Relaxed structures from a DFT study of a Si dangling bond (backed by two Ge and one Si) near the interface of HfO2/SiO2 on Si0.75Ge0.25(001) strained to Si

They can include metastable forms and reference structures, such as a clean host or a free molecule. Learned potentials proposed many of the starting structures, and made any amorphous part.

A reaction's end (Ge22H4Hf33O130Si100), relaxed in r2SCAN:
289
Lattice="10.8885 0 0 0 10.8885 0 1.0626 -0.3853 38.1647" pbc="T T T"
O 2.852 2.777 0.074
H 8.395 2.817 0.079
O 8.318 8.15 0.126
Si 4.042 3.887 0.208
Si 9.58 4.033 0.154
Si 9.499 9.265 0.189
Si 1.596 1.77 0.348
Si 2.012 7.072 0.296
Si 4.082 9.406 0.278
Si 7.227 6.982 0.424
Si 7.351 1.639 0.499
Ge 2.842 0.077 1.541
Si 0.262 8.152 1.503
Si 8.563 0.043 1.639
Si 5.666 2.813 1.609
Si 3.087 5.527 1.641
Ge 5.606 8.201 1.627
Ge 0.057 2.845 1.725
Ge 8.378 5.391 1.712
Si 4.304 1.391 2.945
Ge 1.582 4.224 2.999
Si 9.819 6.82 2.972
Si 1.538 9.543 2.967
Ge 7.034 9.629 2.975
Si 9.785 1.359 3.138
Si 6.97 4.107 3.1
Si 4.355 6.83 3.107
Si 0.267 -0.005 4.44
Si 5.635 0.067 4.374
Si 8.361 2.733 4.422
Ge 2.954 2.76 4.364
Si 0.223 5.53 4.428
Si 2.926 8.218 4.368
Ge 8.424 8.188 4.358
Si 5.683 5.485 4.484
Si 1.6 1.388 5.795
Si 6.995 1.391 5.755
Si 4.289 4.131 5.776
Si 9.753 4.119 5.772
Si 7.057 6.846 5.814
Si 1.582 6.874 5.755
Si 4.301 9.568 5.763
Si 9.762 9.56 5.767
Ge 8.373 0.028 7.138
Ge 5.63 2.741 7.144
Si 2.978 0.062 7.159
Si 0.223 2.752 7.154
Ge 2.927 5.502 7.154
Si 8.425 5.492 7.165
Si 5.671 8.21 7.158
Ge 11.084 8.176 7.162
Si 9.751 1.394 8.527
Si 1.56 4.124 8.541
Ge 7.016 4.141 8.54
Si 4.331 6.839 8.543
Ge 1.585 9.587 8.541
Si 4.305 1.391 8.58
Si 9.738 6.822 8.591
Si 7.023 9.553 8.556
Si 5.701 0.044 9.927
Si 11.05 0.021 9.91
Si 2.96 2.81 9.898
Si 5.645 5.487 9.944
Si 11.109 5.466 9.942
Si 8.372 8.201 9.94
Ge 8.371 2.719 9.952
Ge 2.974 8.192 9.955
Si 1.565 1.414 11.134
Si 9.716 4.133 11.285
Si 1.572 6.821 11.325
Si 6.997 6.846 11.289
Si 4.384 9.579 11.287
Si 7.01 1.358 11.394
Si 4.32 4.129 11.356
Si 9.706 9.56 11.351
Ge 2.968 0.121 12.509
Ge 11.066 2.675 12.548
Si 2.984 5.545 12.704
Ge 8.344 5.49 12.696
Si 11.103 8.192 12.681
Si 8.344 -0.011 12.798
Si 5.668 2.743 12.762
Ge 5.69 8.204 12.751
Ge 1.571 4.085 13.892
Si 1.654 9.607 13.874
Si 4.295 1.343 14.081
Si 9.774 1.332 14.067
Si 9.751 6.861 14.084
Si 6.992 4.113 14.162
Si 4.243 6.921 14.188
Ge 7.041 9.536 14.353
Si 2.644 2.51 15.237
Si 10.924 5.221 15.241
Si 0.549 0.182 15.299
Si 8.715 2.977 15.327
Si 3.261 8.778 15.357
Si 5.058 10.427 15.406
Si 5.843 5.764 15.452
Si 8.256 7.842 15.632
O 1.573 1.38 15.745
O 9.822 4.11 15.807
O 7.065 6.759 15.89
H 0.803 5.831 16.347
O 3.065 3.305 16.588
O 8.173 2.2 16.661
O 11.185 10.247 16.703
H 5.297 -0.03 16.814
O 2.47 8.65 16.824
O 5.122 5.407 16.872
O 8.898 8.078 17.131
Si 1.27 9.364 17.679
Si 2.589 3.381 18.132
O 6.465 3.538 18.057
Si 7.855 2.711 18.164
O 1.063 3.974 18.24
O 10.031 5.908 18.169
Si 5.312 4.65 18.279
Si 9.784 7.498 18.369
O 11.216 8.252 18.384
O 9.219 3.466 18.657
O 2.679 1.906 18.76
O 3.822 4.226 18.798
Si 10.497 4.486 18.815
O 1.958 10.268 18.833
O 7.455 1.488 19.119
O 5.948 5.571 19.451
Si 2.057 0.754 19.689
O 9 7.736 19.799
O 11.441 1.267 20.052
O 6.655 10.064 20.143
Si 7.522 0.539 20.414
O 10.72 4.725 20.388
O 9.116 0.244 20.611
O 2.916 0.558 21.039
Si 6.378 5.178 20.967
Si 10.38 1.021 21.221
O 7.821 4.518 21.24
Si 9.185 7.981 21.395
Hf 5.988 8.789 21.472
O 5.272 4.146 21.593
O 6.373 6.649 21.674
O 7.057 1.207 21.802
O 3.238 5.743 21.825
O 10.354 8.943 21.759
Hf 9.706 4.452 21.994
O 4.138 8.215 22.048
O 10.02 2.405 22.065
O 9.309 6.568 22.244
O 7.843 8.561 22.219
O 2.84 3.126 22.326
O 1.538 7.683 22.314
Si 3.877 4.35 22.352
O 11.039 0.269 22.5
Si 3.002 7.17 22.534
O 5.382 10.262 22.736
Hf 3.134 1.018 22.95
O 11.28 4.8 23.311
Hf 0.683 9.219 23.292
Hf 7.568 6.621 23.498
O 2.575 9.939 23.452
Hf 6.566 0.836 23.693
O 4.888 1.941 23.745
O 1.579 1.8 23.899
O 3.828 4.584 24.01
O 6.457 4.992 23.982
Hf 10.423 1.524 24.122
O 8.847 4.848 24.113
O 8.396 1.965 24.167
O 3.333 7.19 24.209
O 5.867 7.598 24.208
Hf 1.835 3.813 24.337
Hf 4.427 9.177 24.289
O 11.449 7.81 24.824
Hf 10.416 6.014 24.899
O 10.622 10.585 24.896
O 8.717 7.433 24.954
O 6.209 10.132 25.05
Hf 5.026 5.905 25.148
O 3.703 0.319 25.221
Hf 7.49 3.589 25.176
O 10.985 3.057 25.421
O 1.366 5.462 25.632
O 6.567 1.654 25.705
Hf 4.527 2.179 25.884
O 2.703 2.993 26.062
O 5.574 3.992 26.091
Hf 2.143 7.298 26.174
O 3.702 8.754 26.192
O 6.686 6.25 26.487
O 3.745 6.003 26.671
O 8.59 9.747 26.686
O 9.775 5.972 26.774
Hf 6.806 -0.266 26.916
Hf 8.283 7.564 26.949
O 1.441 0.756 27.011
O 1.264 9.098 27.031
Hf 10.508 10.401 26.952
O 7.981 3.733 27.069
Hf 3.005 10.454 27.068
O 9.908 1.433 27.194
Hf 0.921 2.694 27.319
O 4.676 0.868 27.514
O 6.476 8.796 27.715
Hf 6.494 4.891 28.054
O 1.93 6.882 28.234
O 9.956 7.918 28.188
O 7.249 1.111 28.351
O 10.372 3.89 28.369
Hf 8.859 2.47 28.544
O 2.223 3.764 28.482
O 4.888 3.644 28.612
Hf 3.361 5.445 28.656
O 8.007 6.145 28.713
Hf 9.938 5.828 28.916
O 5.205 6.363 29.009
O 2.753 9.7 29.029
O 10.603 10.31 29.034
Hf 0.816 8.487 29.14
Hf 5.578 1.855 29.365
O 0.9 1.843 29.511
Hf 5.741 8.305 29.545
O 7.283 3.448 29.566
O 5.391 10.464 29.822
O 3.707 1.486 30.055
O 11.052 6.908 30.277
O 9.253 1.849 30.437
Hf 2.331 2.944 30.365
O 2.878 5.087 30.542
O 7.357 8.168 30.52
Hf 10.879 0.462 30.748
Hf 3.588 10.341 30.682
O 9.518 4.629 30.919
O 4.38 8.445 31.045
O 0.896 9.334 31.048
O 5.831 2.481 31.396
Hf 7.908 3.221 31.559
O 1.925 0.832 31.765
O 1.033 3.656 31.827
Si 10.552 4.463 32.143
Si 7.686 8.377 32.088
O 3.481 3.356 32.227
O 7.056 4.904 32.245
Hf 11.14 7.835 32.298
O 9.857 0.066 32.438
O 2.369 7.183 32.417
O 9.147 7.819 32.358
O 7.436 9.929 32.443
Hf 2.488 5.156 32.623
Si 4.811 2.577 32.669
O 7.781 1.681 32.795
O 11.209 5.782 32.794
O 6.477 7.568 32.911
O 3.193 9.813 32.857
O 4.242 1.093 33.042
Si 8.379 0.217 33.068
O 4.701 5.919 33.097
Hf 4.03 7.925 33.114
Si 2.728 0.451 33.153
O 9.735 3.542 33.243
Si 6.35 5.916 33.254
O 5.418 3.302 33.998
O 11.179 8.689 34.087
O 1.912 0.752 34.475
O 2.424 5.165 34.585
O 8.216 0.017 34.69
O 7.147 5.827 34.675
Si 9.95 3.389 34.914
O 3.392 7.585 34.972
O 11.481 2.842 35.224
O 9.583 4.873 35.423
O 9.242 7.438 35.399
O 8.77 2.437 35.46
O 3.46 2.533 35.482
Si 5.084 2.785 35.524
Si 10.741 8.106 35.517
Si 1.935 1.933 35.6
Si 8.457 6.037 35.628
Si 2.422 6.42 35.602
Si 7.754 1.184 35.702
O 6.152 1.542 35.657
O 11.801 6.943 35.886
O 5.438 3.788 36.765
O 10.815 9.195 36.756
O 1.871 1.23 37.058
O 2.849 5.863 37.073
O 7.858 5.979 37.136
O 8.016 0.651 37.206
H 5.794 9.586 37.231
O 4.029 7.922 37.973

A reaction's end (Ge22H4Hf33O130Si100), relaxed in HSE06:
289
Lattice="10.8885 0 0 0 10.8885 0 1.0626 -0.3853 38.1647" pbc="T T T"
O 2.852 2.763 0.101
H 8.373 2.806 0.11
Si 4.039 3.872 0.224
Si 9.57 4.017 0.161
O 8.319 8.145 0.154
Si 9.498 9.255 0.203
Si 2.011 7.072 0.303
Si 4.077 9.403 0.291
Si 1.597 1.757 0.363
Si 7.226 6.979 0.437
Si 7.345 1.631 0.516
Si 0.261 8.144 1.515
Si 8.559 0.032 1.649
Ge 2.839 0.069 1.56
Si 5.659 2.803 1.627
Si 3.083 5.52 1.644
Ge 5.6 8.193 1.637
Ge 10.935 2.833 1.734
Ge 8.374 5.378 1.722
Si 4.302 1.381 2.959
Ge 1.576 4.219 3.001
Si 9.818 6.81 2.977
Si 1.533 9.533 2.979
Ge 7.029 9.622 2.983
Si 9.779 1.347 3.149
Si 6.964 4.098 3.111
Si 4.35 6.819 3.114
Si 0.263 -0.014 4.447
Si 5.631 0.058 4.383
Si 8.358 2.725 4.427
Ge 2.947 2.754 4.367
Si 0.219 5.521 4.433
Si 2.923 8.209 4.373
Ge 8.421 8.178 4.36
Si 5.679 5.478 4.491
Si 1.596 1.381 5.798
Si 6.991 1.384 5.757
Si 4.284 4.125 5.777
Si 9.749 4.111 5.774
Si 7.053 6.839 5.818
Si 1.578 6.866 5.755
Si 4.297 9.56 5.766
Si 9.757 9.552 5.769
Ge 8.37 0.021 7.137
Ge 5.625 2.734 7.143
Si 2.975 0.056 7.157
Si 0.22 2.746 7.153
Ge 2.923 5.496 7.153
Si 8.423 5.485 7.164
Si 5.669 8.204 7.158
Ge 11.081 8.168 7.161
Si 9.749 1.387 8.524
Si 1.556 4.118 8.537
Ge 7.013 4.135 8.537
Si 4.329 6.833 8.54
Ge 1.582 9.582 8.537
Si 4.301 1.384 8.579
Si 9.735 6.815 8.589
Si 7.019 9.546 8.553
Si 5.699 0.038 9.921
Si 11.045 0.015 9.903
Ge 8.368 2.713 9.947
Si 2.956 2.806 9.891
Si 5.641 5.481 9.937
Si 11.107 5.46 9.936
Ge 2.973 8.187 9.95
Si 8.369 8.195 9.932
Si 1.56 1.409 11.121
Si 4.316 4.125 11.346
Si 9.714 4.129 11.276
Si 1.569 6.816 11.318
Si 6.992 6.842 11.275
Si 4.384 9.574 11.28
Si 9.703 9.554 11.341
Si 7.006 1.351 11.388
Ge 2.966 0.119 12.496
Ge 11.062 2.668 12.536
Si 5.663 2.74 12.749
Si 2.986 5.546 12.692
Ge 8.339 5.488 12.68
Ge 5.691 8.199 12.741
Si 11.1 8.187 12.668
Si 8.341 -0.018 12.786
Ge 1.57 4.084 13.873
Si 1.651 9.601 13.857
Si 4.292 1.34 14.067
Si 9.77 1.324 14.053
Si 6.988 4.111 14.142
Si 9.746 6.859 14.068
Si 4.245 6.918 14.178
Ge 7.041 9.528 14.34
Si 2.641 2.507 15.221
Si 10.913 5.215 15.216
Si 0.549 0.179 15.278
Si 8.706 2.972 15.305
Si 3.262 8.777 15.335
Si 5.848 5.761 15.44
Si 5.058 10.423 15.382
Si 8.256 7.837 15.622
O 1.569 1.378 15.712
O 9.809 4.106 15.77
O 7.067 6.755 15.872
H 0.78 5.817 16.334
O 8.164 2.205 16.643
O 3.052 3.298 16.575
O 11.195 10.25 16.684
H 5.295 -0.039 16.791
O 2.479 8.66 16.805
O 5.137 5.396 16.86
O 8.9 8.071 17.119
Si 1.28 9.37 17.659
Si 7.858 2.712 18.148
Si 2.583 3.384 18.117
O 6.464 3.529 18.058
O 1.064 3.986 18.233
O 10.044 5.918 18.167
Si 5.314 4.642 18.268
Si 9.794 7.505 18.357
O 11.223 8.26 18.359
O 9.218 3.479 18.627
O 2.661 1.913 18.75
O 3.822 4.221 18.774
Si 10.497 4.491 18.805
O 1.962 10.272 18.815
O 7.476 1.489 19.108
O 5.943 5.56 19.445
Si 2.051 0.755 19.675
O 9.023 7.75 19.79
O 11.432 1.249 20.045
O 6.652 10.071 20.129
Si 7.52 0.542 20.404
O 10.703 4.711 20.379
O 9.11 0.243 20.617
O 2.911 0.572 21.023
Si 6.366 5.178 20.963
Si 10.377 1.017 21.218
O 7.805 4.523 21.25
Si 9.185 7.978 21.389
Hf 5.983 8.789 21.451
O 5.257 4.158 21.593
O 6.358 6.65 21.664
O 7.048 1.208 21.788
O 3.229 5.755 21.833
O 10.34 8.937 21.79
Hf 9.695 4.451 21.989
O 4.142 8.221 22.047
O 10.02 2.401 22.059
O 9.299 6.562 22.23
O 7.834 8.547 22.197
O 2.835 3.142 22.332
O 1.545 7.703 22.314
Si 3.868 4.365 22.356
O 11.037 0.271 22.497
Si 3.003 7.184 22.536
O 5.404 10.247 22.735
Hf 3.117 1.03 22.933
O 11.26 4.795 23.313
Hf 0.687 9.229 23.298
O 2.584 9.953 23.445
Hf 7.558 6.623 23.487
Hf 6.563 0.84 23.68
O 4.872 1.924 23.733
O 1.57 1.814 23.884
O 3.823 4.594 24.011
O 6.453 4.998 23.991
Hf 10.422 1.535 24.112
O 8.837 4.854 24.107
O 8.39 1.973 24.163
O 3.333 7.203 24.208
O 5.865 7.595 24.214
Hf 1.828 3.822 24.341
Hf 4.431 9.185 24.288
O 11.446 7.818 24.825
Hf 10.407 6.022 24.892
O 8.709 7.425 24.947
O 10.626 10.604 24.897
O 6.206 10.146 25.051
O 3.696 0.319 25.234
Hf 7.482 3.596 25.18
Hf 5.025 5.906 25.156
O 10.987 3.053 25.423
O 1.358 5.473 25.619
O 6.557 1.666 25.685
Hf 4.519 2.174 25.869
O 2.697 2.996 26.055
O 5.567 3.995 26.095
Hf 2.14 7.304 26.175
O 3.693 8.762 26.188
O 6.681 6.253 26.496
O 3.736 6.012 26.673
O 8.595 9.75 26.684
O 9.77 5.98 26.77
Hf 6.813 -0.259 26.913
Hf 8.284 7.563 26.947
O 1.443 0.759 27.023
O 1.264 9.106 27.037
Hf 10.513 10.415 26.952
O 7.967 3.736 27.076
Hf 3.005 10.456 27.076
O 9.914 1.441 27.208
Hf 0.919 2.695 27.323
O 4.676 0.884 27.511
O 6.487 8.81 27.723
Hf 6.493 4.899 28.062
O 1.925 6.884 28.231
O 9.957 7.912 28.187
O 7.242 1.123 28.342
O 10.367 3.896 28.37
Hf 8.854 2.478 28.548
O 2.223 3.764 28.485
O 4.891 3.664 28.633
Hf 3.359 5.448 28.658
O 8.009 6.152 28.711
Hf 9.94 5.838 28.91
O 5.198 6.379 29.009
O 2.754 9.7 29.038
O 10.605 10.308 29.031
Hf 0.814 8.491 29.14
Hf 5.576 1.862 29.366
O 0.898 1.849 29.527
O 7.282 3.448 29.576
Hf 5.746 8.317 29.55
O 5.386 10.47 29.814
O 3.709 1.492 30.061
O 11.047 6.912 30.275
O 9.243 1.841 30.433
Hf 2.332 2.951 30.37
O 2.868 5.084 30.54
O 7.357 8.186 30.532
Hf 10.873 0.461 30.748
Hf 3.591 10.35 30.688
O 9.526 4.608 30.947
O 0.881 9.333 31.047
O 4.394 8.464 31.057
O 5.838 2.471 31.407
Hf 7.91 3.219 31.568
O 1.927 0.822 31.769
O 1.048 3.655 31.845
Si 7.695 8.384 32.096
O 3.496 3.368 32.221
Si 10.564 4.453 32.165
O 7.061 4.898 32.265
Hf 11.143 7.832 32.302
O 9.861 0.072 32.441
O 2.381 7.187 32.421
O 9.154 7.826 32.356
O 7.447 9.932 32.464
Hf 2.498 5.162 32.626
Si 4.812 2.576 32.673
O 7.797 1.685 32.805
O 11.224 5.781 32.79
O 6.493 7.57 32.918
O 3.2 9.818 32.861
O 4.233 1.098 33.041
Si 8.39 0.221 33.08
O 4.718 5.933 33.108
Hf 4.04 7.93 33.122
Si 2.727 0.45 33.158
O 9.765 3.542 33.278
Si 6.365 5.922 33.265
O 5.409 3.29 34.01
O 11.174 8.679 34.095
O 1.914 0.753 34.48
O 2.436 5.18 34.587
O 8.231 0.021 34.7
O 7.16 5.834 34.685
Si 9.967 3.385 34.944
O 3.406 7.593 34.978
O 11.496 2.837 35.258
O 9.256 7.426 35.417
O 8.792 2.426 35.482
O 3.469 2.513 35.5
Si 5.089 2.769 35.535
O 9.583 4.863 35.454
Si 10.749 8.102 35.528
Si 1.944 1.919 35.617
Si 8.464 6.033 35.645
Si 2.438 6.43 35.605
Si 7.768 1.183 35.714
O 6.168 1.539 35.658
O 11.819 6.95 35.892
O 5.438 3.762 36.783
O 10.816 9.181 36.773
O 1.884 1.21 37.07
O 2.856 5.871 37.077
O 7.857 5.985 37.148
O 8.012 0.653 37.221
H 5.785 9.588 37.245
O 4.02 7.927 37.989
